Relaxed point defects in BaTi6O13 (P-1)

Each is one defect in a periodic cell, named by the atoms that it adds and removes. Nearby atoms may have rearranged, and its site needn't be the most stable one. Unless it was free, the lattice is the bulk crystal's, which may come from another functional.

One interstitial Ba atom (Ba7O78Ti36, charge +3, atomic moments summing to 0.9 μB), loosely relaxed in r2SCAN:
121
Lattice="-4.8654 1.9494 9.3232 -6.4695 4.5915 -9.3516 -11.1086 -6.6417 0" pbc="T T T"
O -13.397 0.226 -8.005
Ba -15.889 -0.319 -7.859
Ti -8.555 2.689 -7.025
Ti -13.117 1.854 -6.752
O -7.749 4.311 -5.999
O -14.199 -1.307 -5.795
O -12.026 0.561 -5.849
O -7.399 1.481 -5.78
O -5.137 3.422 -5.835
O -9.952 2.43 -5.749
O -9.392 -0.412 -5.566
O -16.899 -0.397 -5.538
Ti -14.509 -2.823 -4.692
Ti -17.525 -2.109 -4.719
Ti -10.912 3.718 -4.722
Ti -15.066 0.005 -4.618
Ti -10.565 0.77 -4.636
Ti -7.597 -0.046 -4.545
O -15.728 -1.669 -3.752
O -11.507 2.16 -3.653
O -4.008 2.202 -3.652
O -18.483 -0.786 -3.568
O -10.989 -0.735 -3.594
O -13.064 -2.569 -3.491
O -16.356 1.103 -3.526
O -8.898 1.108 -3.517
O -6.708 3.096 -3.51
O -9.431 4.002 -3.498
O -13.701 0.273 -3.403
O -6.168 0.29 -3.385
Ti -8.393 2.684 -2.668
Ti -12.001 -3.907 -2.64
Ti -12.947 1.901 -2.36
Ti -5.399 1.943 -2.381
Ti -20.153 -1.077 -2.324
Ti -12.767 -1.02 -2.224
Ti -5.148 -0.979 -2.238
O -11.534 -2.216 -1.403
O -12.116 0.538 -1.388
O -4.535 0.587 -1.409
O -7.135 1.697 -1.41
O -10.816 -4.726 -1.272
Ba -16.669 -0.501 -1.28
O -19.62 0.422 -1.311
O -14.626 1.81 -1.338
O -7.919 4.253 -1.303
O -16.087 -3.338 -1.178
Ba -9.313 -0.581 -1.176
O -12.427 3.295 -1.245
O -13.282 -4.063 -1.114
O -14.125 -1.409 -1.082
O -6.551 -1.336 -1.068
O -9.617 2.349 -1.137
O -17.043 2.461 -1.093
O -10.395 5.057 -1.059
O -8.491 -3.394 -1.035
Ti -10.931 3.451 -0.302
Ti -14.6 -3.089 -0.188
Ti -6.914 -2.954 -0.207
Ti -7.843 2.65 0.013
Ti -11.735 -3.403 0.093
Ti -15.346 3.048 0.146
Ba -19.775 -1.112 0.948
O -8.126 1.019 0.941
O -10.313 -2.772 1.02
O -11.998 -5.113 1.067
O -5.313 -2.473 1.103
O -12.941 -2.441 1.084
O -15.683 1.377 1.072
O -13.844 3.284 1.129
O -6.653 3.434 1.141
Ba -5.535 0.33 1.194
Ba -13.169 0.383 1.236
O -9.355 3.237 1.206
O -14.586 -4.418 1.32
O -15.314 -1.939 1.302
O -7.837 -1.893 1.32
O -17.496 -0.55 1.301
O -2.835 -0.521 1.332
O -11.558 4.641 1.306
O -11.046 2.133 1.375
O -10.381 -0.35 1.454
Ti -9.492 1.108 2.144
Ti -17.018 1.014 2.196
Ti -2.23 1.066 2.184
Ti -16.907 -2.027 2.36
Ti -9.551 -1.736 2.407
Ti -14.071 -2.737 2.618
Ti -10.685 3.766 2.749
O -8.375 -3.182 3.413
O -16.254 -0.384 3.426
O -8.749 -0.229 3.364
O -13.032 -4.074 3.468
O -15.755 -3.161 3.493
O -18.488 -2.205 3.54
O -6.126 -1.174 3.53
O -13.611 -1.211 3.569
O -4.02 0.706 3.608
O -9.465 2.481 3.559
O -10.954 -2.183 3.67
O -11.587 0.658 3.678
O -6.732 1.64 3.718
Ti -7.934 2.802 4.638
Ti -11.904 -0.865 4.705
Ti -14.912 -0.111 4.687
Ti -7.368 -0.048 4.708
Ti -4.943 1.994 4.659
Ti -11.622 -3.807 4.753
O -5.632 0.347 5.589
O -13.128 0.302 5.68
O -8.304 1.259 5.736
O -17.354 -3.502 5.778
O -12.539 -2.497 5.768
O -7.723 -1.536 5.804
O -15.171 -1.583 5.878
O -10.432 -0.589 5.899
O -14.725 -4.409 6.009
Ti -9.367 -1.927 6.742
Ti -13.981 -2.713 7.104
O -8.832 -0.245 7.997
Ba -6.557 1.551 8.12

One interstitial Ti atom (Ba6O78Ti37, charge +4), loosely relaxed in r2SCAN:
121
Lattice="-4.8654 1.9494 9.3232 -6.4695 4.5915 -9.3516 -11.1086 -6.6417 0" pbc="T T T"
Ba -15.779 -1.555 -8.091
O -13.56 0.199 -8.019
Ti -8.571 2.575 -7.02
Ti -13.09 1.788 -6.785
O -12.005 0.503 -5.912
O -14.742 1.443 -5.871
O -7.856 4.414 -5.89
O -7.303 1.503 -5.823
O -5.091 3.442 -5.826
O -14.079 -1.343 -5.739
O -9.969 2.422 -5.677
O -16.77 -0.439 -5.629
O -9.356 -0.409 -5.615
Ti -14.375 -2.89 -4.671
Ti -17.273 -2.144 -4.669
Ti -14.946 -0.011 -4.681
Ti -7.53 0.032 -4.651
Ti -10.52 0.723 -4.702
Ti -8.901 5.537 -4.697
Ti -11.118 3.578 -4.638
O -15.678 -1.7 -3.739
O -18.446 -0.791 -3.668
O -4.025 2.171 -3.66
O -10.945 -0.775 -3.616
O -16.303 1.071 -3.563
O -11.513 2.088 -3.617
O -12.997 -2.603 -3.463
O -8.859 1.127 -3.54
O -6.702 3.117 -3.494
O -9.427 4.099 -3.473
O -13.647 0.219 -3.371
O -6.204 0.277 -3.375
Ti -11.924 -3.966 -2.6
Ti -8.341 2.647 -2.59
Ti -12.968 1.867 -2.273
Ti -5.441 1.938 -2.31
Ti -12.654 -1.053 -2.213
Ti -5.236 -1.02 -2.205
Ti -20.246 -1.119 -1.938
O -10.731 -4.817 -1.375
O -19.572 0.489 -1.357
O -12.055 0.504 -1.366
O -4.599 0.551 -1.385
O -11.439 -2.294 -1.344
O -14.638 1.752 -1.316
O -7.17 1.819 -1.327
O -7.87 4.345 -1.28
O -16 -3.331 -1.213
O -8.501 -3.299 -1.239
Ba -16.727 -0.52 -1.213
Ba -9.245 -0.492 -1.231
O -12.407 3.262 -1.194
O -13.204 -4.137 -1.137
O -14.027 -1.425 -1.054
O -17.097 2.411 -1.114
O -9.64 2.509 -1.14
O -6.587 -1.379 -1.045
O -10.541 5.227 -0.916
Ti -14.478 -3.099 -0.259
Ti -7.012 -3.067 -0.205
Ti -10.931 3.443 -0.165
Ti -11.526 -3.565 0.133
Ti -15.441 2.949 0.165
Ti -7.978 2.977 0.219
O -11.915 -5.351 0.879
O -15.866 1.255 1.004
O -8.43 1.302 1.018
O -12.817 -2.633 1.105
O -5.36 -2.534 1.076
O -9.249 4.014 1.099
O -14.59 -4.468 1.243
O -10.049 -3.387 1.16
Ba -13.211 0.366 1.195
Ba -5.732 0.398 1.182
O -13.956 3.176 1.203
O -6.456 3.205 1.175
O -15.285 -1.946 1.291
O -7.821 -1.877 1.278
O -17.857 -0.676 1.348
O -10.4 -0.628 1.333
O -2.883 -0.614 1.318
O -11.015 2.172 1.312
O -11.723 4.695 1.34
Ti -2.214 0.998 1.894
Ti -9.485 -1.991 2.238
Ti -17.211 0.895 2.164
Ti -9.799 0.929 2.18
Ti -17.011 -2.063 2.268
Ti -14.112 -2.775 2.557
Ti -10.526 3.846 2.566
O -16.249 -0.401 3.339
O -8.808 -0.344 3.337
O -13.03 -4.232 3.435
O -9.452 2.482 3.428
O -15.753 -3.243 3.458
O -13.6 -1.253 3.506
O -6.158 -1.201 3.523
O -18.425 -2.295 3.624
O -10.947 -2.22 3.579
O -11.512 0.652 3.584
O -4.008 0.661 3.632
O -6.776 1.573 3.71
Ti -11.348 -3.709 4.592
Ti -14.924 -0.151 4.616
Ti -7.507 -0.113 4.646
Ti -5.162 2.017 4.647
Ti -8.065 2.759 4.635
Ti -11.932 -0.853 4.668
O -12.487 -2.551 5.64
O -13.095 0.285 5.576
O -5.684 0.309 5.594
O -8.377 1.217 5.705
O -14.604 -4.546 5.848
O -17.356 -3.564 5.792
O -15.147 -1.625 5.786
O -7.714 -1.569 5.837
O -10.449 -0.63 5.874
Ti -9.369 -1.923 6.744
Ti -13.883 -2.696 6.985
O -8.894 -0.325 7.983
Ba -6.675 1.432 8.049

One interstitial Ti atom (Ba6O78Ti37, charge +3, atomic moments summing to 0.9 μB), relaxed in r2SCAN:
121
Lattice="-4.8654 1.9494 9.3232 -6.4695 4.5915 -9.3516 -11.1086 -6.6417 0" pbc="T T T"
Ba -15.791 -1.561 -8.103
O -13.565 0.198 -8.022
Ti -8.565 2.577 -7.02
Ti -13.084 1.806 -6.777
O -12.007 0.505 -5.916
O -14.74 1.442 -5.871
O -7.837 4.399 -5.882
O -7.3 1.495 -5.826
O -5.085 3.437 -5.827
O -14.081 -1.341 -5.742
O -9.96 2.42 -5.682
O -16.768 -0.439 -5.639
O -9.356 -0.407 -5.612
Ti -14.387 -2.888 -4.677
Ti -17.287 -2.134 -4.665
Ti -14.956 -0.007 -4.678
Ti -10.529 0.734 -4.697
Ti -8.904 5.547 -4.697
Ti -7.536 0.026 -4.648
Ti -11.074 3.612 -4.632
O -15.673 -1.7 -3.74
O -4.027 2.168 -3.658
O -18.411 -0.804 -3.642
O -10.946 -0.775 -3.617
O -16.301 1.073 -3.564
O -11.526 2.088 -3.632
O -13.003 -2.605 -3.464
O -8.861 1.118 -3.538
O -6.699 3.099 -3.492
O -9.436 4.074 -3.454
O -13.649 0.217 -3.373
O -6.205 0.268 -3.373
Ti -11.93 -3.969 -2.603
Ti -8.342 2.654 -2.595
Ti -12.958 1.871 -2.287
Ti -5.45 1.933 -2.308
Ti -12.655 -1.057 -2.215
Ti -5.233 -1.024 -2.202
Ti -20.22 -1.126 -1.971
O -10.738 -4.821 -1.371
O -19.566 0.489 -1.363
O -12.055 0.504 -1.373
O -4.595 0.546 -1.384
O -11.442 -2.294 -1.342
O -14.637 1.754 -1.32
O -7.165 1.812 -1.318
O -7.857 4.336 -1.273
O -16.002 -3.331 -1.218
O -8.501 -3.301 -1.234
Ba -16.72 -0.52 -1.214
Ba -9.247 -0.492 -1.225
O -12.402 3.26 -1.195
O -13.209 -4.138 -1.135
O -14.032 -1.423 -1.06
O -17.097 2.413 -1.114
O -9.636 2.495 -1.13
O -6.586 -1.381 -1.042
O -10.522 5.216 -0.942
Ti -14.485 -3.098 -0.256
Ti -7.014 -3.071 -0.198
Ti -10.92 3.446 -0.171
Ti -11.535 -3.57 0.136
Ti -15.439 2.951 0.16
Ti -7.973 2.971 0.217
O -11.934 -5.341 0.905
O -15.867 1.258 1.003
O -8.426 1.297 1.024
O -12.821 -2.621 1.093
O -5.358 -2.536 1.077
O -9.245 4.013 1.097
O -14.6 -4.462 1.235
O -10.054 -3.385 1.159
Ba -13.208 0.368 1.19
Ba -5.738 0.396 1.178
O -13.953 3.177 1.199
O -6.456 3.205 1.18
O -15.291 -1.939 1.28
O -7.819 -1.877 1.282
O -17.859 -0.671 1.347
O -10.401 -0.629 1.338
O -2.889 -0.616 1.325
O -11.013 2.17 1.308
O -11.716 4.696 1.335
Ti -2.239 1 1.932
Ti -17.217 0.899 2.163
Ti -9.8 0.932 2.181
Ti -17.003 -2.059 2.268
Ti -9.495 -1.995 2.251
Ti -14.112 -2.78 2.559
Ti -10.522 3.847 2.568
O -16.248 -0.393 3.337
O -8.806 -0.342 3.339
O -13.019 -4.201 3.416
O -9.449 2.482 3.428
O -15.757 -3.225 3.455
O -13.595 -1.244 3.503
O -6.154 -1.199 3.527
O -18.425 -2.292 3.622
O -10.93 -2.215 3.594
O -11.51 0.65 3.583
O -4.043 0.677 3.605
O -6.782 1.574 3.707
Ti -11.382 -3.738 4.593
Ti -14.917 -0.15 4.614
Ti -7.497 -0.118 4.642
Ti -5.157 2.007 4.633
Ti -8.062 2.761 4.64
Ti -11.925 -0.863 4.661
O -12.494 -2.547 5.646
O -13.097 0.281 5.577
O -5.685 0.312 5.603
O -8.373 1.216 5.707
O -14.618 -4.528 5.842
O -17.365 -3.56 5.79
O -15.152 -1.621 5.791
O -7.715 -1.567 5.836
O -10.448 -0.63 5.878
Ti -9.371 -1.933 6.739
Ti -13.888 -2.702 6.986
O -8.888 -0.322 7.987
Ba -6.664 1.436 8.066

O in place of one Ba atom (Ba5O79Ti36, charge +2), loosely relaxed in r2SCAN:
120
Lattice="-4.8654 1.9494 9.3232 -6.4695 4.5915 -9.3516 -11.1086 -6.6417 0" pbc="T T T"
O -15.479 -0.214 -8.159
O -14.205 0.035 -8.162
Ti -8.53 2.551 -7.077
Ti -13.043 1.954 -6.686
O -12.054 0.509 -5.981
O -7.776 4.251 -5.976
O -14.707 1.413 -5.897
O -7.254 1.479 -5.899
O -5.089 3.447 -5.803
O -14.025 -1.325 -5.709
O -9.961 2.393 -5.726
O -16.833 -0.411 -5.576
O -9.363 -0.397 -5.639
Ti -17.512 -2.082 -4.771
Ti -14.525 -2.874 -4.68
Ti -7.511 0.064 -4.69
Ti -10.566 0.764 -4.74
Ti -10.806 3.734 -4.652
Ti -15.046 -0.024 -4.634
O -15.675 -1.686 -3.758
O -11.523 2.112 -3.68
O -4.003 2.157 -3.669
O -18.422 -0.793 -3.617
O -10.948 -0.759 -3.648
O -8.849 1.127 -3.587
O -16.328 1.101 -3.538
O -6.659 3.1 -3.52
O -9.396 4.016 -3.466
O -13.066 -2.615 -3.441
O -13.698 0.242 -3.375
O -6.162 0.299 -3.434
Ti -11.934 -3.917 -2.654
Ti -8.305 2.666 -2.649
Ti -12.921 1.873 -2.362
Ti -5.432 1.956 -2.366
Ti -20.166 -1.078 -2.169
Ti -12.691 -1.095 -2.189
O -11.493 -2.28 -1.363
O -19.512 0.505 -1.427
O -12.079 0.508 -1.395
O -4.549 0.574 -1.412
O -7.126 1.811 -1.351
O -10.76 -4.789 -1.334
O -14.69 1.762 -1.296
O -7.849 4.322 -1.34
O -15.969 -3.342 -1.21
O -8.56 -3.217 -1.164
Ba -16.78 -0.531 -1.194
Ba -9.346 -0.411 -1.248
O -9.593 2.45 -1.151
O -12.415 3.24 -1.227
O -13.186 -4.177 -1.054
O -6.61 -1.222 -1.135
O -10.476 5.13 -1.143
O -14.058 -1.422 -1.019
Ti -6.988 -2.768 -0.315
Ti -10.889 3.497 -0.278
Ti -14.512 -3.096 -0.184
Ti -7.969 2.983 0.13
Ti -11.679 -3.845 0.153
Ti -15.519 2.778 0.196
O -8.403 1.291 0.995
O -9.242 3.98 1.029
O -12.037 -5.346 1.089
O -5.506 -2.66 1.073
O -12.737 -2.637 1.11
O -16.052 1.229 1.059
O -6.438 3.153 1.145
O -9.768 -3.679 1.166
Ba -13.201 0.363 1.182
Ba -5.699 0.472 1.166
O -11.001 2.108 1.223
O -14.033 3.14 1.179
O -11.742 4.619 1.219
O -14.563 -4.456 1.316
O -15.255 -1.957 1.29
O -7.807 -1.871 1.309
O -17.814 -0.755 1.398
O -10.342 -0.678 1.366
O -2.929 -0.614 1.383
Ti -9.814 1.039 2.126
Ti -16.98 -2.181 2.274
Ti -2.341 0.927 2.27
Ti -17.255 0.664 2.417
Ti -9.413 -1.803 2.48
Ti -10.453 3.96 2.497
Ti -14.038 -2.799 2.602
O -16.216 -0.447 3.383
O -8.767 -0.328 3.384
O -9.403 2.531 3.367
O -13.016 -4.137 3.463
O -15.721 -3.217 3.477
O -13.566 -1.229 3.499
O -6.098 -1.131 3.515
O -18.401 -2.285 3.614
O -10.911 -2.236 3.606
O -11.495 0.654 3.564
O -4.003 0.675 3.609
O -6.741 1.582 3.73
Ti -11.856 -0.884 4.633
Ti -7.948 2.796 4.56
Ti -11.574 -3.859 4.707
Ti -14.793 -0.103 4.69
Ti -7.349 -0.036 4.727
Ti -4.909 2.021 4.724
O -13.087 0.301 5.565
O -5.614 0.318 5.603
O -12.5 -2.469 5.694
O -8.334 1.239 5.724
O -17.325 -3.541 5.788
O -15.155 -1.58 5.813
O -7.718 -1.536 5.845
O -10.429 -0.601 5.858
O -14.675 -4.388 5.968
Ti -9.373 -1.931 6.745
Ti -13.895 -2.724 7.048
Ti -9.947 0.98 7.034
O -8.942 -0.287 7.999
O -10.704 -2.109 8.236
Ba -6.589 1.484 8.174

O in place of one Ba atom (Ba5O79Ti36, charge -2), loosely relaxed in r2SCAN:
120
Lattice="-4.8654 1.9494 9.3232 -6.4695 4.5915 -9.3516 -11.1086 -6.6417 0" pbc="T T T"
O -13.558 0.358 -8.106
O -14.366 -0.848 -8.045
Ti -8.544 2.556 -7.057
Ti -13.106 1.906 -6.74
O -12.051 0.522 -5.965
O -7.771 4.252 -5.982
O -14.747 1.439 -5.883
O -7.271 1.474 -5.886
O -5.096 3.43 -5.783
O -9.958 2.395 -5.718
O -13.999 -1.333 -5.599
O -16.834 -0.41 -5.574
O -9.389 -0.405 -5.64
Ti -17.521 -2.076 -4.759
Ti -10.612 0.754 -4.773
Ti -14.542 -2.874 -4.659
Ti -15.046 -0.017 -4.664
Ti -7.531 0.042 -4.649
Ti -10.874 3.739 -4.649
O -15.71 -1.682 -3.742
O -10.982 -0.751 -3.651
O -11.535 2.109 -3.672
O -18.443 -0.793 -3.635
O -8.855 1.124 -3.56
O -4.008 2.15 -3.634
O -16.342 1.107 -3.538
O -6.675 3.102 -3.502
O -9.411 4 -3.462
O -13.083 -2.617 -3.409
O -13.721 0.253 -3.351
O -6.18 0.308 -3.416
Ti -11.964 -3.926 -2.622
Ti -8.33 2.659 -2.637
Ti -12.937 1.875 -2.356
Ti -5.435 1.967 -2.33
Ti -20.159 -1.093 -2.177
Ti -12.713 -1.094 -2.179
Ti -5.099 -0.988 -2.249
O -19.486 0.492 -1.484
O -12.078 0.508 -1.386
O -4.56 0.58 -1.387
O -10.776 -4.795 -1.323
O -11.506 -2.279 -1.341
O -14.67 1.785 -1.304
O -7.134 1.807 -1.324
O -7.849 4.32 -1.328
O -15.986 -3.328 -1.192
O -8.532 -3.238 -1.226
Ba -16.747 -0.541 -1.239
Ba -9.342 -0.459 -1.238
O -12.397 3.234 -1.212
O -13.228 -4.179 -1.102
O -6.595 -1.254 -1.107
O -9.599 2.436 -1.14
O -10.464 5.126 -1.13
O -14.074 -1.415 -1.017
Ti -7.027 -2.856 -0.3
Ti -14.467 -3.151 -0.181
Ti -10.877 3.489 -0.249
Ti -11.52 -3.765 0.203
Ti -15.538 2.813 0.216
Ti -7.942 2.987 0.165
O -12.053 -5.343 1.05
O -15.997 1.224 1.012
O -8.406 1.289 1.004
O -12.827 -2.632 1.075
O -5.424 -2.531 1.069
O -9.232 3.98 1.051
O -10.092 -3.29 1.169
Ba -13.209 0.385 1.195
Ba -5.719 0.424 1.182
O -14.013 3.147 1.179
O -6.448 3.119 1.206
O -11.735 4.635 1.229
O -14.601 -4.482 1.306
O -15.263 -1.972 1.308
O -7.838 -1.801 1.283
O -17.721 -0.866 1.275
O -10.992 2.143 1.265
O -10.422 -0.591 1.372
O -2.923 -0.622 1.369
Ti -17.538 0.773 2.144
Ti -2.3 0.94 2.21
Ti -9.79 0.995 2.164
Ti -16.958 -2.149 2.317
Ti -9.552 -1.977 2.298
Ti -10.473 3.935 2.511
Ti -14.039 -2.787 2.576
O -16.313 -0.403 3.347
O -13.007 -4.144 3.433
O -8.782 -0.31 3.369
O -9.412 2.54 3.399
O -15.705 -3.227 3.5
O -13.605 -1.209 3.489
O -6.124 -1.151 3.519
O -18.421 -2.27 3.636
O -10.955 -2.214 3.635
O -11.509 0.66 3.581
O -4.015 0.666 3.611
O -6.747 1.584 3.734
Ti -14.962 -0.127 4.578
Ti -7.442 -0.08 4.628
Ti -7.957 2.782 4.598
Ti -11.573 -3.83 4.665
Ti -11.912 -0.86 4.674
Ti -4.923 1.995 4.716
O -13.104 0.32 5.564
O -5.615 0.319 5.604
O -12.536 -2.482 5.676
O -8.348 1.243 5.72
O -17.337 -3.545 5.795
O -15.19 -1.571 5.807
O -7.716 -1.533 5.839
O -10.444 -0.595 5.872
O -14.7 -4.399 5.978
Ti -9.377 -1.93 6.743
Ti -13.916 -2.738 7.046
O -8.895 -0.255 7.981
O -10.663 -2.095 8.202
Ba -6.558 1.497 8.17

O in place of one Ba atom (Ba5O79Ti36, charge -4), loosely relaxed in r2SCAN:
120
Lattice="-4.8654 1.9494 9.3232 -6.4695 4.5915 -9.3516 -11.1086 -6.6417 0" pbc="T T T"
O -15.894 -1.68 -8.256
O -13.553 0.24 -7.996
Ti -8.427 2.51 -7.01
Ti -13.103 1.844 -6.738
O -7.635 4.24 -6.056
O -12.005 0.51 -5.909
O -7.396 1.44 -5.865
O -14.73 1.451 -5.821
O -16.13 -3.095 -5.722
O -14.024 -1.31 -5.653
O -9.94 2.388 -5.71
O -9.364 -0.429 -5.611
O -16.807 -0.397 -5.542
Ti -14.522 -2.869 -4.657
Ti -17.471 -2.114 -4.691
Ti -15.037 -0.015 -4.659
Ti -7.507 0.069 -4.706
Ti -10.546 0.754 -4.717
Ti -10.876 3.715 -4.675
O -15.682 -1.676 -3.684
O -11.507 2.095 -3.654
O -18.428 -0.81 -3.626
O -10.95 -0.763 -3.609
O -4.002 2.151 -3.618
O -16.344 1.093 -3.495
O -8.848 1.091 -3.529
O -14.177 3.028 -3.499
O -6.661 3.06 -3.498
O -9.385 3.973 -3.485
O -13.039 -2.608 -3.411
O -6.168 0.264 -3.37
O -13.69 0.226 -3.343
Ti -11.974 -3.96 -2.606
Ti -8.34 2.643 -2.615
Ti -12.928 1.842 -2.356
Ti -5.423 1.917 -2.329
Ti -20.184 -1.14 -2.174
Ti -12.689 -1.113 -2.159
Ti -5.201 -1.034 -2.174
O -19.468 0.459 -1.476
O -12.06 0.485 -1.374
O -7.835 4.286 -1.352
O -10.782 -4.809 -1.306
O -11.492 -2.292 -1.299
O -4.583 0.536 -1.346
O -14.647 1.748 -1.295
O -7.123 1.781 -1.303
O -15.986 -3.359 -1.183
O -8.525 -3.3 -1.189
Ba -16.764 -0.549 -1.201
Ba -9.292 -0.513 -1.185
O -12.399 3.206 -1.23
O -10.461 5.05 -1.171
O -13.246 -4.179 -1.108
O -17.11 2.433 -1.083
O -9.587 2.397 -1.145
O -14.073 -1.424 -1.011
O -6.59 -1.376 -1.028
Ti -14.473 -3.158 -0.177
Ti -7.06 -3.075 -0.16
Ti -10.923 3.341 -0.167
Ti -11.498 -3.771 0.225
Ti -15.474 2.901 0.22
Ti -7.945 2.945 0.168
O -12.116 -5.334 1.034
O -8.408 1.283 1.02
O -9.237 3.997 0.969
O -11.799 4.737 1.043
O -12.849 -2.64 1.085
O -5.35 -2.513 1.108
O -15.92 1.252 1.052
O -11.08 1.981 1.112
O -10.108 -3.278 1.208
Ba -13.231 0.339 1.205
Ba -5.737 0.392 1.22
O -13.947 3.146 1.177
O -6.47 3.206 1.202
O -14.633 -4.47 1.323
O -15.295 -1.941 1.309
O -7.819 -1.864 1.313
O -17.815 -0.712 1.358
O -10.4 -0.606 1.408
O -2.949 -0.622 1.416
Ti -10.144 5.496 1.721
Ti -17.39 0.885 2.185
Ti -2.337 0.909 2.208
Ti -9.84 1.084 2.193
Ti -16.973 -2.071 2.327
Ti -9.559 -1.942 2.352
Ti -14.058 -2.806 2.585
O -13.018 -4.142 3.449
O -16.259 -0.391 3.366
O -8.767 -0.334 3.377
O -15.738 -3.219 3.494
O -13.603 -1.242 3.512
O -6.104 -1.194 3.529
O -9.346 2.391 3.452
O -18.407 -2.263 3.649
O -11.512 0.636 3.589
O -3.995 0.664 3.619
O -10.95 -2.225 3.67
O -6.715 1.562 3.746
Ti -14.924 -0.143 4.635
Ti -7.442 -0.074 4.644
Ti -8.025 2.755 4.574
Ti -11.572 -3.856 4.673
Ti -11.924 -0.877 4.72
Ti -4.944 1.988 4.721
O -13.109 0.28 5.594
O -5.596 0.299 5.608
O -12.533 -2.5 5.7
O -17.31 -3.562 5.819
O -15.187 -1.589 5.833
O -8.312 1.206 5.751
O -10.447 -0.625 5.912
O -14.694 -4.412 5.98
Ti -9.343 -1.954 6.77
Ti -13.917 -2.793 7.064
O -8.88 -0.311 8.019
Ba -6.563 1.447 8.159

O in place of one Ba atom (Ba5O79Ti36, charge +1, atomic moments summing to 0.9 μB), loosely relaxed in r2SCAN:
120
Lattice="-4.8654 1.9494 9.3232 -6.4695 4.5915 -9.3516 -11.1086 -6.6417 0" pbc="T T T"
O -14.152 0.081 -8.186
O -15.457 -0.175 -8.108
Ti -8.529 2.556 -7.076
Ti -13.059 1.948 -6.693
O -12.058 0.508 -5.979
O -7.773 4.25 -5.983
O -14.708 1.438 -5.87
O -7.255 1.475 -5.898
O -5.09 3.447 -5.807
O -14.04 -1.326 -5.716
O -9.959 2.393 -5.726
O -16.838 -0.411 -5.568
O -9.367 -0.397 -5.645
Ti -17.513 -2.082 -4.775
Ti -14.531 -2.867 -4.674
Ti -7.508 0.057 -4.68
Ti -10.57 0.76 -4.749
Ti -10.811 3.731 -4.655
Ti -15.039 -0.015 -4.645
O -15.68 -1.686 -3.754
O -11.523 2.109 -3.682
O -4.005 2.153 -3.672
O -18.429 -0.795 -3.616
O -10.945 -0.762 -3.65
O -8.849 1.125 -3.584
O -16.333 1.095 -3.533
O -6.661 3.099 -3.521
O -9.4 4.014 -3.463
O -13.066 -2.617 -3.437
O -13.7 0.239 -3.372
O -6.163 0.297 -3.428
Ti -8.304 2.666 -2.651
Ti -11.933 -3.922 -2.646
Ti -12.92 1.867 -2.363
Ti -5.431 1.952 -2.366
Ti -5.08 -0.988 -2.266
Ti -20.17 -1.07 -2.165
Ti -12.694 -1.1 -2.179
O -11.488 -2.279 -1.358
O -19.508 0.506 -1.423
O -12.073 0.505 -1.392
O -4.543 0.572 -1.411
O -10.757 -4.789 -1.333
O -14.683 1.766 -1.296
O -7.125 1.812 -1.349
O -7.85 4.327 -1.336
O -15.966 -3.345 -1.211
O -8.537 -3.209 -1.213
Ba -16.774 -0.532 -1.186
Ba -9.327 -0.427 -1.235
O -12.409 3.236 -1.226
O -6.603 -1.237 -1.118
O -17.157 2.473 -1.126
O -9.591 2.452 -1.149
O -10.478 5.133 -1.134
O -13.179 -4.174 -1.048
O -14.06 -1.423 -1.015
Ti -6.998 -2.801 -0.313
Ti -10.886 3.496 -0.275
Ti -14.508 -3.104 -0.182
Ti -7.965 2.985 0.128
Ti -11.643 -3.835 0.164
Ti -15.52 2.791 0.191
O -8.404 1.292 0.994
O -9.24 3.981 1.031
O -12.019 -5.356 1.078
O -5.502 -2.662 1.075
O -12.741 -2.646 1.11
O -16.049 1.234 1.053
O -6.438 3.156 1.145
O -9.799 -3.63 1.206
Ba -13.212 0.357 1.179
Ba -5.721 0.465 1.161
O -10.998 2.107 1.229
O -14.029 3.143 1.178
O -11.739 4.623 1.222
O -14.571 -4.465 1.312
O -15.259 -1.959 1.291
O -7.809 -1.858 1.307
O -17.827 -0.755 1.391
O -10.361 -0.68 1.36
O -2.931 -0.615 1.376
Ti -9.81 1.018 2.123
Ti -2.327 0.934 2.244
Ti -16.982 -2.174 2.272
Ti -17.278 0.678 2.393
Ti -9.427 -1.821 2.462
Ti -10.455 3.955 2.501
Ti -14.04 -2.798 2.6
O -16.232 -0.432 3.373
O -8.769 -0.338 3.381
O -9.404 2.524 3.362
O -13.017 -4.141 3.453
O -15.725 -3.216 3.475
O -13.57 -1.229 3.494
O -6.096 -1.138 3.513
O -18.403 -2.281 3.614
O -10.918 -2.234 3.612
O -11.498 0.652 3.565
O -4.002 0.672 3.606
O -6.739 1.581 3.725
Ti -11.855 -0.891 4.636
Ti -7.946 2.792 4.554
Ti -11.582 -3.858 4.706
Ti -14.803 -0.106 4.683
Ti -7.363 -0.045 4.72
Ti -4.908 2.018 4.721
O -13.096 0.303 5.558
O -5.619 0.316 5.597
O -12.505 -2.472 5.685
O -8.334 1.239 5.721
O -17.328 -3.541 5.788
O -15.158 -1.582 5.81
O -7.714 -1.533 5.852
O -10.433 -0.604 5.866
O -14.683 -4.394 5.967
Ti -9.383 -1.938 6.751
Ti -13.887 -2.708 7.062
O -8.916 -0.273 8.006
Ba -6.564 1.493 8.175
